Relaxed structures from a DFT study of Al substituting for Ni at the Σ9 (221)[1-10] symmetric tilt grain boundary in CsCl-type NiAl

They can include metastable forms and reference structures, such as a clean host or a free molecule. Learned potentials proposed many of the starting structures, and made any amorphous part.

A bicrystal and its third vector (85 Al and 83 Ni atoms), relaxed in r2SCAN:
168
Lattice="6.075 6.075 -0.0036 -6.075 6.075 -0.0035 -0.0002 -0.0163 27.7735" pbc="T T T"
Al -4.054 4.293 0.314
Al -0.002 4.292 0.313
Al 4.049 4.293 0.311
Ni -0.002 2.109 1.286
Ni -4.051 6.522 1.342
Ni -0.002 6.522 1.345
Ni 4.047 6.522 1.346
Ni -2.027 8.184 1.278
Ni 2.023 8.184 1.281
Al -2.027 5.588 2.29
Al 2.022 5.588 2.286
Al -0.002 11.663 2.284
Al -2.027 2.743 2.745
Al 2.023 2.743 2.741
Ni -4.053 4.21 2.744
Ni -0.002 4.208 2.742
Ni 4.048 4.209 2.74
Al -0.002 8.817 2.738
Ni -0.002 1.593 3.662
Ni -2.027 7.672 3.654
Ni 2.022 7.672 3.657
Al -4.051 6.267 4.004
Al -0.002 6.264 4.007
Al 4.047 6.267 4.007
Ni -2.028 4.813 4.541
Ni 2.024 4.813 4.537
Ni -0.002 10.892 4.536
Al -0.002 3.525 5.04
Al -2.027 9.601 5.035
Al 2.023 9.601 5.039
Ni -2.029 2.171 5.441
Ni 2.024 2.171 5.437
Ni -0.002 8.247 5.426
Al -2.027 6.883 5.946
Al 2.022 6.883 5.95
Al -0.002 0.81 5.956
Ni -4.053 5.544 6.418
Ni -0.002 5.54 6.418
Ni 4.049 5.544 6.414
Al -2.03 4.188 6.923
Al 2.025 4.188 6.919
Al -0.002 10.267 6.913
Ni -0.002 2.837 7.399
Ni -2.022 8.912 7.398
Ni 2.017 8.912 7.401
Al -4.051 7.578 7.83
Al -0.002 7.575 7.826
Al 4.047 7.578 7.834
Ni -0.002 0.15 8.359
Ni -2.028 6.216 8.35
Ni 2.024 6.216 8.354
Al -4.062 4.868 8.806
Al -0.002 4.856 8.798
Al 4.058 4.868 8.802
Ni -2.031 3.548 9.323
Ni 2.026 3.548 9.319
Ni -0.003 9.617 9.298
Al -0.002 2.155 9.784
Al -2.029 8.2 9.776
Al 2.024 8.201 9.779
Ni -0.002 6.84 10.146
Ni -4.078 6.887 10.14
Ni 4.073 6.887 10.144
Al -2.119 5.567 10.827
Al 2.114 5.567 10.824
Al -0.003 11.669 10.88
Ni -4.066 4.087 11.125
Ni 4.061 4.087 11.121
Ni -0.002 4.168 11.146
Al -2.038 2.805 11.674
Al 2.033 2.805 11.67
Al -0.002 8.938 11.651
Ni -0.003 1.725 12.314
Ni -1.975 7.73 12.32
Ni 1.97 7.73 12.323
Al -0.002 6.213 12.388
Ni -4.073 6.197 12.451
Ni 4.068 6.197 12.455
Al -2.003 9.861 13.614
Al 1.998 9.86 13.617
Al -0.002 11.831 13.646
Al -0.003 3.718 13.669
Al -2.153 5.721 13.696
Al 2.148 5.721 13.693
Al -4.052 7.841 14.203
Al 4.047 7.841 14.207
Al -0.003 7.957 14.272
Ni -0.003 5.671 15.084
Ni -2.024 3.952 15.194
Ni 2.018 3.952 15.191
Ni -0.003 10.083 15.215
Ni -4.065 5.62 15.261
Ni 4.06 5.62 15.257
Al -0.003 0.484 16.197
Al -2.011 6.518 16.189
Al 2.006 6.518 16.193
Ni -4.045 7.927 16.64
Ni 4.039 7.927 16.643
Al -0.003 3.327 16.661
Ni -0.003 7.908 16.66
Al -2.023 9.391 16.651
Al 2.018 9.391 16.655
Ni -2.033 4.454 17.586
Ni 2.028 4.454 17.583
Ni -0.003 10.551 17.582
Al -4.052 5.87 17.921
Al -0.003 5.854 17.928
Al 4.047 5.87 17.917
Ni -0.003 1.25 18.449
Ni -2.022 7.314 18.434
Ni 2.017 7.314 18.437
Al -2.033 2.524 18.956
Al 2.027 2.524 18.952
Al -0.003 8.609 18.95
Ni -2.026 9.964 19.35
Ni -0.003 3.879 19.356
Ni 2.021 9.964 19.353
Al -2.027 5.246 19.874
Al 2.021 5.246 19.87
Al -0.003 11.328 19.871
Ni -4.048 6.582 20.32
Ni -0.003 6.583 20.32
Ni 4.043 6.582 20.323
Al -0.003 1.861 20.831
Al -2.026 7.938 20.821
Al 2.02 7.938 20.824
Ni -2.027 3.216 21.319
Ni 2.022 3.216 21.315
Ni -0.003 9.298 21.312
Al -4.052 4.556 21.759
Al -0.003 4.556 21.757
Al 4.046 4.556 21.756
Ni -2.028 5.913 22.284
Ni 2.022 5.913 22.281
Ni -0.003 11.986 22.282
Al -4.052 7.26 22.701
Al -0.003 7.262 22.702
Al 4.047 7.26 22.704
Ni -0.003 2.502 23.22
Ni -2.029 8.578 23.212
Ni 2.023 8.578 23.216
Al -2.028 3.92 23.695
Al 2.022 3.92 23.692
Al -0.003 9.994 23.692
Ni -4.053 5.272 24.079
Ni -0.003 5.274 24.075
Ni 4.047 5.272 24.075
Al -0.003 0.464 24.799
Al -2.028 6.54 24.79
Al 2.022 6.54 24.794
Ni -4.053 8.007 25.004
Ni -0.003 8.007 25.007
Ni 4.047 8.007 25.007
Al -0.003 3.241 25.561
Al -2.028 9.314 25.555
Al 2.022 9.314 25.559
Ni -2.028 4.334 26.217
Ni 2.022 4.334 26.213
Ni -0.003 10.41 26.212
Ni -4.052 5.938 26.389
Ni -0.003 5.937 26.387
Ni 4.046 5.938 26.385
Al -0.003 0.295 27.541
Al -2.028 2.236 27.497
Al 2.022 2.236 27.494
Al -2.027 6.37 27.534
Al 2.022 6.37 27.537
Al -0.003 8.311 27.493

A bicrystal and its third vector (84 Al and 84 Ni atoms), relaxed in r2SCAN:
168
Lattice="6.075 6.075 0 -6.075 6.075 0 0 0 27.7138" pbc="T T T"
Al -4.05 4.291 0.31
Al 0 4.291 0.31
Al 4.05 4.291 0.31
Ni 0 2.107 1.281
Ni -4.05 6.519 1.345
Ni 0 6.519 1.345
Ni 4.05 6.519 1.345
Ni -2.025 8.182 1.281
Ni 2.025 8.182 1.281
Al -2.025 5.583 2.283
Al 2.025 5.583 2.283
Al 0 11.658 2.283
Al -2.025 2.74 2.742
Al 2.025 2.74 2.742
Ni -4.05 4.205 2.739
Ni 0 4.205 2.739
Ni 4.05 4.205 2.739
Al 0 8.815 2.742
Ni 0 1.589 3.655
Ni -2.025 7.664 3.655
Ni 2.025 7.664 3.655
Al -4.05 6.261 4.005
Al 0 6.261 4.005
Al 4.05 6.261 4.005
Ni -2.025 4.808 4.533
Ni 2.025 4.808 4.533
Ni 0 10.883 4.533
Al 0 3.519 5.037
Al -2.025 9.594 5.037
Al 2.025 9.594 5.037
Ni -2.025 2.164 5.437
Ni 2.025 2.164 5.437
Ni 0 8.239 5.437
Al 0 0.803 5.952
Al -2.025 6.878 5.952
Al 2.025 6.878 5.952
Ni -4.05 5.541 6.406
Ni 0 5.541 6.406
Ni 4.05 5.541 6.406
Al -2.025 4.186 6.912
Al 2.025 4.186 6.912
Al 0 10.261 6.912
Ni 0 2.83 7.401
Ni -2.025 8.905 7.401
Ni 2.025 8.905 7.401
Al -4.05 7.568 7.839
Al 0 7.568 7.839
Al 4.05 7.568 7.839
Ni 0 0.137 8.362
Ni -2.025 6.212 8.362
Ni 2.025 6.212 8.362
Al -4.05 4.864 8.789
Al 0 4.864 8.789
Al 4.05 4.864 8.789
Ni -2.025 3.545 9.3
Ni 2.025 3.545 9.3
Ni 0 9.62 9.3
Al 0 2.128 9.776
Al -2.025 8.203 9.776
Al 2.025 8.203 9.776
Ni -4.05 6.852 10.158
Ni 0 6.852 10.158
Ni 4.05 6.852 10.158
Al -2.025 5.583 10.876
Al 2.025 5.583 10.876
Al 0 11.658 10.876
Ni -4.05 4.115 11.091
Ni 0 4.115 11.091
Ni 4.05 4.115 11.091
Al -2.025 2.809 11.644
Al 2.025 2.809 11.644
Al 0 8.884 11.644
Ni 0 1.711 12.295
Ni -2.025 7.786 12.295
Ni 2.025 7.786 12.295
Ni -4.05 6.183 12.467
Ni 0 6.183 12.467
Ni 4.05 6.183 12.467
Al 0 3.808 13.577
Al -2.025 5.748 13.62
Al 2.025 5.748 13.62
Al -2.025 9.883 13.577
Al 2.025 9.883 13.577
Al 0 11.823 13.62
Al -4.05 7.859 14.167
Al 0 7.859 14.167
Al 4.05 7.859 14.167
Ni -2.025 3.967 15.138
Ni 2.025 3.967 15.138
Ni 0 10.042 15.138
Ni -4.05 5.631 15.202
Ni 0 5.631 15.202
Ni 4.05 5.631 15.202
Al 0 0.492 16.14
Al -2.025 6.567 16.14
Al 2.025 6.567 16.14
Al 0 3.335 16.598
Ni -4.05 7.945 16.595
Ni 0 7.945 16.595
Ni 4.05 7.945 16.595
Al -2.025 9.41 16.598
Al 2.025 9.41 16.598
Ni -2.025 4.486 17.512
Ni 2.025 4.486 17.512
Ni 0 10.561 17.512
Al -4.05 5.889 17.862
Al 0 5.889 17.862
Al 4.05 5.889 17.862
Ni 0 1.267 18.39
Ni -2.025 7.342 18.39
Ni 2.025 7.342 18.39
Al -2.025 2.556 18.893
Al 2.025 2.556 18.893
Al 0 8.631 18.893
Ni 0 3.911 19.294
Ni -2.025 9.986 19.294
Ni 2.025 9.986 19.294
Al -2.025 5.272 19.809
Al 2.025 5.272 19.809
Al 0 11.347 19.809
Ni -4.05 6.609 20.262
Ni 0 6.609 20.262
Ni 4.05 6.609 20.262
Al 0 1.889 20.769
Al -2.025 7.964 20.769
Al 2.025 7.964 20.769
Ni -2.025 3.245 21.258
Ni 2.025 3.245 21.258
Ni 0 9.32 21.258
Al -4.05 4.582 21.696
Al 0 4.582 21.696
Al 4.05 4.582 21.696
Ni -2.025 5.938 22.219
Ni 2.025 5.938 22.219
Ni 0 12.013 22.219
Al -4.05 7.286 22.646
Al 0 7.286 22.646
Al 4.05 7.286 22.646
Ni 0 2.53 23.157
Ni -2.025 8.605 23.157
Ni 2.025 8.605 23.157
Al -2.025 3.947 23.633
Al 2.025 3.947 23.633
Al 0 10.022 23.633
Ni -4.05 5.298 24.015
Ni 0 5.298 24.015
Ni 4.05 5.298 24.015
Al 0 0.492 24.733
Al -2.025 6.567 24.733
Al 2.025 6.567 24.733
Ni -4.05 8.035 24.948
Ni 0 8.035 24.948
Ni 4.05 8.035 24.948
Al 0 3.266 25.501
Al -2.025 9.341 25.501
Al 2.025 9.341 25.501
Ni -2.025 4.364 26.152
Ni 2.025 4.364 26.152
Ni 0 10.439 26.152
Ni -4.05 5.967 26.324
Ni 0 5.967 26.324
Ni 4.05 5.967 26.324
Al -2.025 2.267 27.434
Al 2.025 2.267 27.434
Al 0 8.342 27.434
Al 0 0.327 27.477
Al -2.025 6.402 27.477
Al 2.025 6.402 27.477

A bicrystal and its third vector (29 Al and 27 Ni atoms), relaxed in r2SCAN:
56
Lattice="4.05 0 0 2.025 6.075 0.0024 0.0003 0.0107 27.9433" pbc="T T T"
Al 4.049 4.279 0.301
Ni 2.024 0.432 1.326
Ni 4.049 2.098 1.272
Al 2.025 5.59 2.279
Al 2.025 2.738 2.721
Ni 4.05 4.204 2.731
Ni 4.05 1.604 3.655
Al 2.025 0.193 3.995
Ni 2.025 4.825 4.531
Al 4.05 3.536 5.033
Ni 2.025 2.183 5.408
Al 4.05 0.817 5.934
Ni 4.05 5.544 6.419
Al 2.025 4.192 6.917
Ni 4.05 2.842 7.387
Al 2.025 1.52 7.809
Ni 4.05 0.168 8.322
Al 4.05 4.862 8.796
Ni 2.024 3.537 9.33
Al 4.049 2.166 9.794
Ni 2.024 0.826 10.123
Al 2.024 5.569 10.723
Ni 4.049 4.164 11.207
Al 2.024 2.896 11.702
Al 2.024 0.194 12.369
Ni 4.049 1.659 12.414
Al 4.049 3.758 13.771
Al 2.024 5.803 13.893
Al 2.024 1.867 14.389
Ni 2.024 4.01 15.344
Ni 4.049 5.677 15.319
Al 4.049 0.484 16.37
Ni 2.024 1.881 16.805
Al 4.049 3.367 16.814
Ni 2.024 4.497 17.747
Al 4.049 5.902 18.087
Ni 4.049 1.29 18.593
Al 2.024 2.566 19.113
Ni 4.049 3.926 19.517
Al 2.024 5.29 20.032
Ni 2.025 0.549 20.486
Al 4.049 1.901 20.985
Ni 2.024 3.257 21.472
Al 4.05 4.595 21.916
Ni 2.025 5.949 22.444
Al 2.025 1.226 22.861
Ni 4.05 2.542 23.379
Al 2.025 3.959 23.85
Ni 4.05 5.315 24.235
Al 4.05 0.504 24.955
Ni 2.025 1.971 25.164
Al 4.05 3.277 25.719
Ni 2.025 4.375 26.368
Ni 4.05 5.977 26.546
Al 2.025 2.277 27.65
Al 4.05 0.337 27.696

A bicrystal and its third vector (NiAl), relaxed in r2SCAN:
{"group": "Cmc2_1", "cell": {"a": 4.05, "b": 12.15, "c": 27.714}, "sites": [["Al", "4a", 0, 0.0153, 0.1445], ["Al", "4a", 0, 0.0996, 0.8171], ["Al", "4a", 0, 0.1228, 0.2828], ["Al", "4a", 0, 0.1468, 0.5112], ["Al", "4a", 0, 0.1866, 0.9899], ["Al", "4a", 0, 0.2105, 0.6817], ["Al", "4a", 0, 0.2253, 0.099], ["Al", "4a", 0, 0.2312, 0.4202], ["Al", "4a", 0, 0.3249, 0.8527], ["Al", "4a", 0, 0.3445, 0.2494], ["Al", "4a", 0, 0.4339, 0.7148], ["Al", "4a", 0, 0.4595, 0.0824], ["Al", "4a", 0, 0.4595, 0.3924], ["Al", "4a", 0, 0.4731, 0.4914], ["Ni", "4a", 0, 0.0088, 0.4499], ["Ni", "4a", 0, 0.0366, 0.0485], ["Ni", "4a", 0, 0.0442, 0.7312], ["Ni", "4a", 0, 0.0639, 0.3666], ["Ni", "4a", 0, 0.1538, 0.5988], ["Ni", "4a", 0, 0.1614, 0.9001], ["Ni", "4a", 0, 0.178, 0.1962], ["Ni", "4a", 0, 0.2669, 0.767], ["Ni", "4a", 0, 0.2917, 0.3356], ["Ni", "4a", 0, 0.3265, 0.5462], ["Ni", "4a", 0, 0.3593, 0.9436], ["Ni", "4a", 0, 0.3693, 0.6319], ["Ni", "4a", 0, 0.3958, 0.1635], ["Ni", "4a", 0, 0.4886, 0.8017]]}
